Relaxed structures from a DFT study of an O vacancy near the interface of Hf0.5Zr0.5O2/SiO2 on Si(001)

They can include metastable forms and reference structures, such as a clean host or a free molecule. Learned potentials proposed many of the starting structures, and made any amorphous part.

A periodic cell (H4Hf17O129Si122Zr16), relaxed in r2SCAN:
288
Lattice="10.8885 0 0 0 10.8885 0 1.0861 -0.355 38.0228" pbc="T T T"
O 2.876 2.702 0.135
O 8.305 8.06 0.203
Si 4.02 3.86 0.299
Si 9.433 9.232 0.302
Si 1.611 1.709 0.421
Si 1.962 6.989 0.379
Si 4.08 9.321 0.408
Si 7.483 1.779 0.517
Si 7.194 6.915 0.513
Si 9.181 3.536 0.588
Si 2.826 0.008 1.603
Si 5.669 2.76 1.64
Si 0.225 8.111 1.556
Si 8.439 -0.002 1.697
Si 2.994 5.426 1.741
Si 5.616 8.146 1.74
Si 0.096 2.722 1.847
Si 8.311 5.334 1.802
Si 4.269 1.343 2.962
Si 9.775 6.753 3.007
Si 1.524 9.496 2.998
Si 7.013 9.536 3.042
Si 1.539 4.113 3.084
Si 4.323 6.767 3.133
Si 9.762 1.256 3.179
Si 6.922 4.062 3.161
Si 5.617 -0.008 4.382
Si 2.921 2.694 4.373
Si 8.342 2.667 4.442
Si 8.39 8.131 4.367
Si 2.902 8.157 4.392
Si 5.634 5.427 4.531
Si 0.202 5.451 4.452
Si 0.239 10.8 4.483
Si 1.595 1.33 5.784
Si 6.975 1.321 5.782
Si 4.245 4.037 5.801
Si 9.723 4.051 5.782
Si 1.562 6.807 5.787
Si 7.047 6.798 5.803
Si 4.276 9.508 5.767
Si 9.727 9.457 5.794
Si 8.357 -0.043 7.115
Si 0.209 2.688 7.134
Si 5.632 2.688 7.14
Si 2.907 5.431 7.136
Si 5.655 8.154 7.139
Si 2.94 -0.021 7.162
Si 8.384 5.412 7.166
Si 11.087 8.12 7.166
Si 4.309 1.337 8.527
Si 9.714 1.319 8.479
Si 6.994 4.041 8.502
Si 1.559 4.074 8.494
Si 4.291 6.768 8.495
Si 9.74 6.766 8.541
Si 1.565 9.487 8.505
Si 7.024 9.506 8.507
Si 11.054 -0.061 9.836
Si 2.953 2.745 9.841
Si 5.691 -0.019 9.874
Si 8.347 2.666 9.856
Si 5.647 5.406 9.867
Si 11.098 5.401 9.89
Si 2.949 8.138 9.863
Si 8.366 8.139 9.882
Si 1.563 1.339 11.079
Si 9.687 4.04 11.203
Si 1.586 6.777 11.227
Si 6.99 6.777 11.227
Si 4.355 9.488 11.208
Si 7.027 1.316 11.293
Si 4.317 4.064 11.278
Si 9.706 9.496 11.274
Si 2.97 0.044 12.407
Si 11.065 2.612 12.444
Si 8.345 5.426 12.578
Si 2.97 5.472 12.617
Si 5.685 8.133 12.646
Si 11.112 8.133 12.586
Si 8.332 -0.08 12.706
Si 5.679 2.688 12.662
Si 1.536 3.996 13.722
Si 1.676 9.562 13.753
Si 4.285 1.267 13.937
Si 9.791 1.279 13.941
Si 9.736 6.775 13.943
Si 7.019 4.086 14.025
Si 4.265 6.864 14.069
Si 7.009 9.438 14.169
Si 2.632 2.47 15.078
Si 10.948 5.145 15.08
Si 0.566 0.133 15.179
Si 8.732 2.937 15.183
Si 3.292 8.726 15.224
Si 5.101 10.358 15.25
Si 5.862 5.708 15.343
Si 8.248 7.803 15.481
O 1.572 1.345 15.615
O 9.852 4.045 15.679
O 7.065 6.722 15.781
H 0.856 5.777 16.154
O 3.072 3.274 16.418
O 8.145 2.177 16.5
H 5.37 -0.095 16.65
O 11.216 10.193 16.576
O 2.506 8.597 16.684
O 5.15 5.321 16.753
O 8.922 8.062 16.961
Si 1.306 9.302 17.544
Si 7.863 2.653 18.021
Si 2.583 3.328 17.964
O 6.461 3.462 17.995
O 1.059 3.928 18.045
O 10.023 5.861 17.955
Si 5.311 4.585 18.178
Si 9.805 7.452 18.196
O 11.252 8.173 18.211
O 9.223 3.422 18.502
O 2.637 1.845 18.576
Si 10.499 4.45 18.619
O 3.812 4.151 18.657
O 1.99 10.199 18.698
O 7.536 1.371 18.916
O 5.918 5.529 19.342
Si 2.064 0.694 19.541
O 9.059 7.682 19.637
O 11.44 1.153 19.928
O 6.639 10.02 20.005
Si 7.541 0.468 20.243
O 10.742 4.714 20.186
O 9.119 0.15 20.513
O 2.941 0.549 20.881
Si 6.362 5.181 20.862
Si 10.385 0.938 21.11
O 7.83 4.551 21.105
Si 9.28 7.976 21.227
O 4.106 8.147 21.431
Hf 5.953 8.803 21.383
O 5.318 4.101 21.515
O 10.487 8.917 21.542
O 7.058 1.222 21.579
O 6.357 6.644 21.573
O 3.286 5.677 21.727
Zr 9.731 4.399 21.794
O 10.038 2.35 21.893
O 7.919 8.525 22.02
O 9.448 6.573 22.113
O 2.853 3.098 22.234
O 1.626 7.615 22.239
Si 3.916 4.302 22.271
Si 3.148 7.185 22.305
O 11.032 0.233 22.43
O 5.321 10.286 22.634
Hf 3.217 0.945 22.793
O 11.313 4.679 23.139
Zr 0.803 9.179 23.143
Zr 7.649 6.668 23.327
O 2.652 9.95 23.363
Hf 6.615 0.905 23.477
O 4.912 1.967 23.563
O 1.659 1.723 23.834
O 8.888 4.861 23.934
O 6.474 5.079 23.871
O 3.597 7.202 23.927
Hf 10.472 1.494 24.028
O 8.437 1.983 23.997
O 3.885 4.507 23.952
O 6.018 7.701 24.117
Hf 1.865 3.758 24.196
Zr 4.69 9.305 24.48
Zr 10.518 6.026 24.625
O 11.508 7.867 24.742
O 8.834 7.437 24.8
O 6.618 10.229 24.786
O 10.539 10.621 24.916
Zr 7.544 3.624 24.983
Hf 5.033 6.002 24.987
O 3.864 0.361 25.171
O 11.038 3.01 25.345
O 1.467 5.477 25.36
O 6.546 1.749 25.536
Zr 4.506 2.303 25.718
O 5.655 4.11 25.994
O 3.441 8.699 25.99
O 2.682 3.104 26.074
Hf 2.027 7.279 26.169
O 6.706 6.457 26.388
O 3.775 6.103 26.608
O 10.025 6.051 26.588
Zr 6.68 -0.063 26.718
Hf 8.482 7.464 26.796
O 8.112 3.794 26.859
O 8.402 9.599 26.89
Hf 10.423 10.364 26.937
O 1.531 0.749 27.024
Zr 3.148 10.412 27.021
O 1.224 9.119 27.077
O 9.972 1.433 27.189
Hf 0.984 2.663 27.246
O 4.709 1.135 27.44
Zr 6.568 4.931 27.811
O 1.721 6.697 28.141
O 7.293 1.34 28.151
O 10.059 7.93 28.154
O 10.467 3.941 28.274
Hf 8.893 2.583 28.402
O 4.877 3.784 28.483
Zr 3.421 5.426 28.527
O 8.222 6.087 28.48
O 2.242 3.778 28.671
Hf 10.174 5.908 28.786
O 5.37 6.304 28.848
O 2.952 9.599 29.002
O 10.552 10.315 29.022
Zr 0.897 8.576 29.139
Zr 5.613 1.946 29.228
O 7.294 3.588 29.433
O 11.703 1.807 29.456
O 5.726 -0.113 29.678
O 3.728 1.411 30.128
O 11.161 6.997 30.31
O 9.17 2.019 30.376
Hf 2.248 2.731 30.39
O 3.481 5.876 30.548
O 7.045 7.947 30.537
Hf 4.096 10.232 30.46
Zr 10.784 0.485 30.735
Hf 5.498 6.707 30.739
O 9.455 4.839 30.867
O 11.763 9.503 31.06
O 5.809 2.788 31.319
O 4.559 8.405 31.26
Zr 7.916 3.347 31.392
O 1.081 4.12 31.46
O 1.666 1.243 31.885
O 6.79 5.369 31.936
Si 7.588 8.544 31.922
O 3.468 3.66 32.018
Si 10.557 4.703 32.025
O 9.114 8.149 32.126
O 7.292 10.121 32.169
Hf 11.056 8.036 32.268
O 9.724 0.17 32.405
Zr 2.467 5.466 32.425
O 2.297 7.51 32.526
Si 4.777 2.882 32.566
O 3.284 10.125 32.595
O 7.719 1.859 32.69
O 11.139 5.99 32.799
Si 8.216 0.345 32.937
Si 2.721 0.706 33.008
O 4.177 1.446 33.007
O 4.753 6.308 33.044
O 9.888 3.645 33.105
O 6.66 7.799 33.117
Si 6.406 6.17 33.312
Hf 3.89 8.275 33.268
O 5.35 3.604 33.927
O 11.106 8.839 34.084
O 2.491 5.355 34.396
O 8.004 0.096 34.543
O 2.037 0.745 34.452
O 7.277 5.713 34.576
Si 10.047 3.428 34.764
O 11.557 2.878 35.13
O 3.355 7.748 35.088
O 8.851 2.469 35.231
O 9.233 7.449 35.334
O 3.461 2.663 35.434
Si 5.071 2.976 35.439
O 9.69 4.879 35.382
O 6.174 1.769 35.527
Si 1.991 1.955 35.538
Si 2.398 6.495 35.549
Si 10.709 8.171 35.479
Si 7.75 1.315 35.575
Si 8.543 6.013 35.593
O 11.769 6.991 35.799
O 5.396 3.92 36.731
O 10.767 9.226 36.734
O 1.887 1.264 36.997
O 2.792 5.849 36.986
O 8.09 0.839 37.074
O 7.879 5.939 37.066
H 5.805 9.521 37.204
H 10.757 3.614 37.287
O 4.089 7.819 37.971

A periodic cell (H4Hf17O129Si122Zr16, charge +1, net moment 1 μB), relaxed in r2SCAN:
288
Lattice="10.8885 0 0 0 10.8885 0 1.0861 -0.355 38.0228" pbc="T T T"
O 2.857 2.696 0.11
O 8.293 8.052 0.176
Si 4.005 3.849 0.299
Si 9.419 9.225 0.293
Si 1.594 1.706 0.422
Si 1.945 6.982 0.385
Si 4.06 9.312 0.396
Si 7.471 1.774 0.515
Si 7.182 6.914 0.519
Si 9.168 3.534 0.583
Si 2.812 0.003 1.595
Si 5.656 2.755 1.637
Si 0.211 8.111 1.555
Si 8.429 -0.006 1.69
Si 2.985 5.422 1.739
Si 5.602 8.149 1.734
Si 0.084 2.725 1.845
Si 8.302 5.333 1.801
Si 4.255 1.339 2.958
Si 9.763 6.753 3.006
Si 1.512 9.497 2.995
Si 7.001 9.536 3.037
Si 1.528 4.114 3.083
Si 4.314 6.767 3.129
Si 9.751 1.256 3.174
Si 6.91 4.061 3.157
Si 5.608 -0.005 4.378
Si 2.911 2.695 4.37
Si 8.333 2.668 4.438
Si 8.379 8.134 4.363
Si 2.893 8.158 4.388
Si 5.627 5.43 4.527
Si 0.194 5.455 4.451
Si 0.23 10.803 4.481
Si 1.586 1.335 5.782
Si 6.966 1.325 5.779
Si 4.236 4.041 5.796
Si 9.714 4.055 5.778
Si 1.555 6.812 5.785
Si 7.038 6.802 5.801
Si 4.268 9.512 5.763
Si 9.717 9.462 5.79
Si 8.35 -0.037 7.112
Si 0.203 2.696 7.131
Si 5.626 2.696 7.136
Si 2.901 5.437 7.132
Si 5.649 8.161 7.136
Si 2.935 -0.014 7.158
Si 8.378 5.419 7.162
Si 11.08 8.128 7.162
Si 4.304 1.347 8.523
Si 9.708 1.327 8.474
Si 6.989 4.05 8.498
Si 1.554 4.082 8.492
Si 4.285 6.776 8.491
Si 9.734 6.775 8.538
Si 1.559 9.496 8.5
Si 7.019 9.514 8.505
Si 11.051 -0.05 9.831
Si 2.951 2.755 9.839
Si 5.688 -0.005 9.871
Si 8.344 2.678 9.851
Si 5.643 5.417 9.862
Si 11.094 5.414 9.887
Si 2.945 8.149 9.856
Si 8.363 8.149 9.881
Si 1.56 1.349 11.076
Si 9.684 4.052 11.198
Si 1.584 6.792 11.223
Si 6.986 6.786 11.225
Si 4.35 9.503 11.201
Si 7.027 1.33 11.288
Si 4.316 4.078 11.276
Si 9.705 9.509 11.271
Si 2.966 0.055 12.406
Si 11.066 2.628 12.44
Si 8.342 5.434 12.576
Si 2.97 5.491 12.611
Si 5.683 8.154 12.637
Si 11.113 8.15 12.585
Si 8.335 -0.062 12.702
Si 5.682 2.705 12.659
Si 1.538 4.014 13.717
Si 1.673 9.579 13.762
Si 4.287 1.282 13.927
Si 9.794 1.297 13.939
Si 9.736 6.789 13.933
Si 7.021 4.095 14.034
Si 4.263 6.891 14.06
Si 7.009 9.457 14.159
Si 2.641 2.49 15.067
Si 10.948 5.162 15.073
Si 0.571 0.163 15.183
Si 8.743 2.95 15.192
Si 3.297 8.752 15.229
Si 5.106 10.379 15.244
Si 5.866 5.741 15.322
Si 8.25 7.824 15.464
O 1.579 1.374 15.622
O 9.857 4.066 15.695
O 7.072 6.743 15.788
H 0.853 5.8 16.148
O 3.096 3.293 16.409
O 8.195 2.178 16.528
H 5.377 -0.072 16.645
O 11.227 10.241 16.597
O 5.132 5.372 16.732
O 2.526 8.647 16.709
O 8.932 8.093 16.95
Si 1.318 9.349 17.554
Si 2.609 3.359 17.947
O 6.491 3.521 17.937
Si 7.885 2.704 18.021
O 1.085 3.961 18.042
O 10.041 5.906 17.978
Si 5.325 4.622 18.137
Si 9.817 7.5 18.181
O 11.262 8.221 18.229
O 9.243 3.47 18.524
O 2.667 1.883 18.582
Si 10.528 4.488 18.61
O 3.838 4.183 18.65
O 1.989 10.235 18.737
O 7.516 1.481 18.985
O 5.949 5.56 19.306
Si 2.081 0.746 19.547
O 9.061 7.747 19.63
O 0.575 1.24 19.939
O 6.675 10.091 20.027
O 10.79 4.746 20.185
Si 7.551 0.56 20.292
O 9.134 0.236 20.537
Si 6.401 5.217 20.818
O 2.953 0.607 20.902
Si 10.41 1.014 21.113
O 7.866 4.602 21.115
Si 9.289 8.024 21.21
Hf 6.032 8.821 21.357
O 5.331 4.169 21.487
O 6.393 6.701 21.498
O 10.471 8.985 21.565
O 7.073 1.266 21.656
O 3.317 5.769 21.721
Zr 9.786 4.464 21.79
O 10.064 2.409 21.941
O 4.168 8.268 21.917
O 7.935 8.584 22.036
O 9.454 6.623 22.09
O 2.875 3.168 22.23
O 1.592 7.674 22.246
Si 3.941 4.373 22.253
O 11.073 0.296 22.421
Si 3.077 7.194 22.426
O 5.389 10.329 22.595
Hf 3.213 1.078 22.797
O 11.375 4.742 23.165
Zr 0.749 9.248 23.166
Zr 7.67 6.674 23.303
O 2.64 10.01 23.387
Hf 6.56 0.899 23.537
O 4.905 1.989 23.59
O 1.66 1.795 23.84
O 6.519 5.092 23.82
O 3.896 4.611 23.915
O 8.93 4.866 23.922
Hf 10.478 1.543 24.021
O 8.439 1.951 24.032
O 5.946 7.67 24.03
O 3.421 7.211 24.097
Hf 1.923 3.803 24.236
Zr 4.498 9.242 24.191
Zr 10.548 6.027 24.675
O 11.542 7.87 24.75
O 8.838 7.422 24.798
Zr 7.575 3.62 24.945
O 6.362 10.161 24.87
O 10.592 10.621 24.856
Hf 5.092 6.002 24.987
O 3.845 0.381 25.252
O 11.043 3.054 25.356
O 1.495 5.493 25.441
O 6.543 1.735 25.573
O 5.706 4.126 25.899
Zr 4.592 2.302 26.043
O 2.711 3.087 26.08
Hf 2.185 7.321 26.084
O 3.727 8.743 26.076
O 6.729 6.433 26.385
O 9.979 5.975 26.602
O 3.856 6.057 26.601
Zr 6.894 -0.122 26.719
O 8.114 3.732 26.85
Hf 8.513 7.408 26.808
O 8.54 9.545 26.834
Hf 10.517 10.379 26.894
O 1.497 0.745 26.993
O 1.31 9.105 27.006
Zr 3.111 10.445 27.011
O 9.974 1.427 27.16
Hf 0.967 2.681 27.241
O 4.729 0.881 27.553
Zr 6.572 4.848 27.772
O 1.877 6.765 28.094
O 7.32 1.237 28.206
O 4.911 3.481 28.168
O 10.105 7.837 28.169
O 10.462 3.912 28.289
Hf 8.893 2.539 28.414
Zr 3.384 5.413 28.503
O 8.185 6.05 28.495
O 2.248 3.757 28.671
Hf 10.113 5.854 28.854
O 5.362 6.086 28.895
O 2.958 9.603 28.999
O 10.592 10.264 28.966
Zr 0.939 8.513 29.114
Zr 5.64 1.843 29.322
O 11.689 1.775 29.433
O 7.27 3.53 29.432
O 5.733 -0.111 29.931
O 3.698 1.403 30.102
O 11.231 6.921 30.287
O 9.18 2.001 30.376
Hf 2.218 2.7 30.399
O 3.451 5.811 30.534
O 6.993 7.893 30.505
Hf 4.033 10.211 30.526
Zr 10.784 0.429 30.708
O 9.44 4.829 30.844
Hf 5.463 6.647 30.77
O 11.767 9.451 31.027
O 5.774 2.788 31.319
O 4.511 8.356 31.25
Zr 7.902 3.315 31.412
O 1.042 4.07 31.473
O 1.653 1.182 31.862
O 6.785 5.313 31.941
Si 7.581 8.479 31.883
O 3.429 3.617 32.029
Si 10.525 4.677 32.022
O 9.113 8.069 32.025
O 7.309 10.046 32.174
Hf 11.05 8.003 32.263
O 9.72 0.122 32.37
Zr 2.429 5.427 32.437
O 2.279 7.467 32.532
O 7.693 1.79 32.64
Si 4.743 2.85 32.577
O 3.245 10.078 32.623
O 11.114 5.96 32.795
Si 8.215 0.287 32.927
Si 2.691 0.669 33.021
O 4.155 1.397 32.979
O 4.745 6.263 33.023
O 9.816 3.634 33.087
O 6.662 7.735 33.082
Si 6.4 6.115 33.317
Hf 3.875 8.227 33.28
O 5.331 3.568 33.924
O 11.056 8.818 34.059
O 1.995 0.73 34.45
O 2.47 5.323 34.397
O 8.003 0.073 34.533
O 7.253 5.674 34.588
Si 10.008 3.411 34.76
O 11.523 2.861 35.096
O 3.341 7.705 35.085
O 8.803 2.457 35.2
O 9.203 7.429 35.314
O 3.435 2.64 35.407
Si 5.048 2.943 35.446
O 9.67 4.864 35.371
O 6.145 1.726 35.509
Si 1.959 1.946 35.538
Si 10.676 8.154 35.47
Si 7.726 1.287 35.573
Si 8.521 5.994 35.605
Si 2.369 6.463 35.557
O 11.741 6.972 35.76
O 5.383 3.897 36.719
O 10.753 9.211 36.715
O 1.858 1.264 36.994
O 2.755 5.831 36.995
O 8.08 0.829 37.066
O 7.862 5.924 37.072
H 5.779 9.51 37.187
H 10.738 3.603 37.274
O 4.071 7.806 37.952

A periodic cell (H4Hf17O129Si122Zr16, charge +2), relaxed in r2SCAN:
288
Lattice="10.8885 0 0 0 10.8885 0 1.0861 -0.355 38.0228" pbc="T T T"
O 2.857 2.706 0.091
O 8.298 8.058 0.162
Si 4 3.862 0.311
Si 9.413 9.241 0.301
Si 1.594 1.721 0.429
Si 1.938 6.998 0.405
Si 4.058 9.317 0.389
Si 7.468 1.793 0.529
Si 7.182 6.931 0.533
Si 9.168 3.548 0.585
Si 2.816 0.013 1.589
Si 5.655 2.772 1.645
Si 0.209 8.131 1.563
Si 8.428 0.008 1.695
Si 2.984 5.435 1.748
Si 5.602 8.166 1.736
Si 0.086 2.742 1.848
Si 8.307 5.348 1.803
Si 4.257 1.349 2.956
Si 9.768 6.766 3.009
Si 1.519 9.513 2.996
Si 7.003 9.549 3.04
Si 1.531 4.125 3.089
Si 4.321 6.779 3.13
Si 9.757 1.268 3.173
Si 6.917 4.075 3.159
Si 5.613 0.008 4.377
Si 2.918 2.705 4.368
Si 8.341 2.681 4.435
Si 8.385 8.147 4.363
Si 2.901 8.172 4.385
Si 5.636 5.444 4.527
Si 0.201 5.47 4.452
Si 0.239 10.818 4.479
Si 1.597 1.345 5.78
Si 6.977 1.337 5.774
Si 4.247 4.05 5.79
Si 9.724 4.065 5.774
Si 1.566 6.824 5.781
Si 7.049 6.813 5.799
Si 4.278 9.522 5.759
Si 9.729 9.473 5.784
Si 8.364 -0.025 7.103
Si 0.216 2.708 7.125
Si 5.639 2.706 7.129
Si 2.916 5.449 7.124
Si 5.661 8.172 7.131
Si 2.948 -0.004 7.153
Si 8.391 5.43 7.157
Si 0.205 8.14 7.155
Si 9.723 1.337 8.465
Si 4.322 1.353 8.514
Si 1.571 4.093 8.481
Si 7.003 4.059 8.488
Si 4.301 6.785 8.483
Si 9.751 6.785 8.528
Si 1.576 9.504 8.492
Si 7.036 9.524 8.494
Si 11.068 -0.041 9.818
Si 8.36 2.687 9.839
Si 2.971 2.766 9.823
Si 2.963 8.157 9.848
Si 5.707 0.001 9.859
Si 5.662 5.428 9.851
Si 11.116 5.425 9.873
Si 8.382 8.16 9.867
Si 1.584 1.357 11.054
Si 9.704 4.064 11.178
Si 1.605 6.799 11.213
Si 7.009 6.797 11.211
Si 4.376 9.504 11.191
Si 7.047 1.335 11.274
Si 4.336 4.085 11.26
Si 9.725 9.516 11.258
Si 2.994 0.065 12.381
Si 11.087 2.636 12.408
Si 5.705 2.712 12.639
Si 2.994 5.495 12.598
Si 8.373 5.452 12.556
Si 5.71 8.154 12.633
Si 11.134 8.158 12.572
Si 8.355 -0.058 12.686
Si 1.556 4.016 13.688
Si 1.706 9.585 13.733
Si 4.313 1.288 13.907
Si 9.824 1.304 13.906
Si 9.763 6.799 13.93
Si 7.057 4.103 13.999
Si 4.293 6.878 14.056
Si 7.039 9.463 14.152
Si 2.659 2.49 15.031
Si 0.599 0.169 15.144
Si 10.977 5.164 15.053
Si 8.778 2.961 15.15
Si 3.333 8.754 15.192
Si 5.133 10.386 15.224
Si 5.91 5.726 15.307
Si 8.273 7.828 15.465
O 1.605 1.375 15.616
O 9.888 4.068 15.688
O 7.093 6.748 15.788
H 0.886 5.792 16.133
O 3.119 3.321 16.363
O 8.211 2.185 16.479
O 11.233 10.222 16.548
H 5.387 -0.07 16.631
O 5.227 5.299 16.732
O 2.562 8.648 16.676
O 8.939 8.076 16.974
Si 1.332 9.333 17.49
Si 2.637 3.354 17.897
Si 7.932 2.648 17.988
O 6.492 3.39 18.014
O 1.113 3.945 18.031
O 10.071 5.88 17.967
Si 5.367 4.544 18.131
Si 9.866 7.473 18.161
O 11.308 8.19 18.183
O 2.694 1.861 18.496
O 9.26 3.454 18.507
O 3.862 4.155 18.635
Si 10.551 4.457 18.578
O 1.961 10.225 18.694
O 7.695 1.373 18.927
O 6.002 5.473 19.316
Si 2.087 0.744 19.459
O 9.187 7.698 19.662
O 0.605 1.295 19.904
O 6.832 10.01 19.95
O 10.798 4.695 20.171
Si 7.662 0.494 20.252
O 9.229 0.195 20.629
O 2.97 0.58 20.806
Si 6.39 5.111 20.837
Si 10.508 1.015 21.123
O 7.871 4.583 21.226
Si 9.361 7.95 21.244
Hf 6.114 8.678 21.172
O 5.302 4.072 21.489
O 6.317 6.586 21.531
O 7.099 1.23 21.575
O 3.329 5.748 21.702
O 10.42 9.007 21.724
Zr 9.838 4.434 21.789
O 4.232 8.246 21.933
O 10.097 2.371 21.995
O 7.94 8.404 21.974
O 9.558 6.564 22.143
O 2.78 3.19 22.199
Si 3.908 4.332 22.236
O 1.657 7.745 22.185
O 11.321 0.351 22.39
Si 3.106 7.174 22.392
O 5.782 10.035 22.559
Hf 3.023 1.117 22.687
O 11.381 4.75 23.188
Zr 0.821 9.276 23.18
O 4.829 1.692 23.314
Zr 7.666 6.554 23.255
Hf 6.551 0.832 23.419
O 2.769 10.056 23.424
O 1.631 1.871 23.944
O 3.901 4.535 23.91
O 6.507 4.994 23.853
Hf 10.487 1.57 24.048
O 8.931 4.821 23.95
Zr 4.589 9.114 24.041
O 8.405 1.896 24.061
O 3.425 7.158 24.067
O 5.98 7.552 24.088
Hf 1.912 3.843 24.299
Zr 10.517 6.05 24.666
O 11.543 7.891 24.712
O 8.783 7.396 24.769
O 10.587 10.636 24.844
Zr 7.585 3.586 24.976
Hf 5.085 5.946 25.02
O 6.132 10.19 24.97
O 10.985 3.089 25.398
O 3.638 0.749 25.506
O 1.463 5.547 25.457
O 6.471 1.733 25.567
O 5.688 4.128 25.963
O 3.702 8.841 25.97
Hf 2.182 7.374 26.057
O 2.668 3.225 26.198
Zr 4.527 2.376 26.293
O 6.686 6.427 26.436
O 9.929 6.009 26.595
O 3.831 6.122 26.626
Zr 6.78 0.048 26.72
Hf 8.459 7.437 26.773
O 8.406 9.622 26.793
O 8.085 3.705 26.893
Hf 10.443 10.402 26.909
O 1.266 9.141 26.971
Zr 3.024 10.472 26.987
O 1.393 0.778 27.068
O 9.872 1.437 27.14
Hf 0.929 2.722 27.274
O 4.929 0.609 27.6
Zr 6.568 4.829 27.825
O 1.808 6.829 28.069
O 10.04 7.914 28.12
O 4.949 3.264 28.187
O 7.363 1.213 28.271
O 10.44 3.96 28.298
Hf 8.912 2.565 28.486
Zr 3.274 5.514 28.544
O 8.144 6.079 28.498
O 2.243 3.809 28.724
Hf 10.072 5.909 28.837
O 5.303 5.991 28.947
O 2.906 9.597 28.991
O 10.546 10.31 28.976
Zr 0.887 8.567 29.109
Zr 5.691 1.752 29.448
O 11.64 1.837 29.451
O 7.278 3.53 29.479
O 5.699 -0.166 30.061
O 3.673 1.388 30.052
O 11.179 6.971 30.251
O 9.172 2.009 30.431
Hf 2.213 2.709 30.421
O 3.368 5.899 30.544
O 6.939 7.893 30.503
Hf 3.944 10.195 30.555
Zr 10.761 0.459 30.738
O 9.429 4.844 30.831
Hf 5.418 6.649 30.808
O 11.752 9.477 31.026
O 4.459 8.358 31.264
O 5.768 2.774 31.354
Zr 7.898 3.337 31.478
O 1.028 4.066 31.507
O 1.643 1.187 31.86
Si 7.553 8.473 31.879
O 3.439 3.658 31.998
Si 10.505 4.693 32.018
O 6.752 5.306 31.961
O 9.084 8.052 32.002
O 7.308 10.037 32.193
Hf 11.021 8.032 32.277
O 9.711 0.115 32.392
Zr 2.397 5.446 32.474
O 7.684 1.78 32.65
Si 4.721 2.871 32.6
O 2.243 7.488 32.566
O 3.212 10.088 32.646
O 11.094 5.984 32.774
Si 8.205 0.277 32.956
Si 2.661 0.682 33.044
O 4.114 1.421 32.974
O 4.708 6.265 33.025
O 9.768 3.666 33.083
O 6.621 7.729 33.069
Si 6.368 6.112 33.339
Hf 3.848 8.238 33.312
O 5.309 3.588 33.938
O 11.008 8.842 34.059
O 2.439 5.332 34.419
O 1.957 0.749 34.461
O 7.985 0.077 34.555
O 7.225 5.686 34.605
Si 9.979 3.429 34.77
O 11.498 2.881 35.081
O 3.32 7.707 35.103
O 8.77 2.473 35.189
O 9.171 7.448 35.31
O 3.41 2.659 35.396
O 9.647 4.886 35.367
O 6.119 1.734 35.505
Si 5.026 2.956 35.467
Si 10.641 8.177 35.481
Si 7.702 1.299 35.59
Si 1.932 1.969 35.552
Si 8.497 6.013 35.622
Si 2.336 6.473 35.586
O 11.71 6.991 35.744
O 5.372 3.917 36.723
O 10.738 9.234 36.715
O 1.841 1.288 37.002
O 2.716 5.842 37.016
O 8.066 0.852 37.077
O 7.846 5.937 37.086
H 5.773 9.507 37.173
H 10.728 3.608 37.268
O 4.071 7.806 37.944
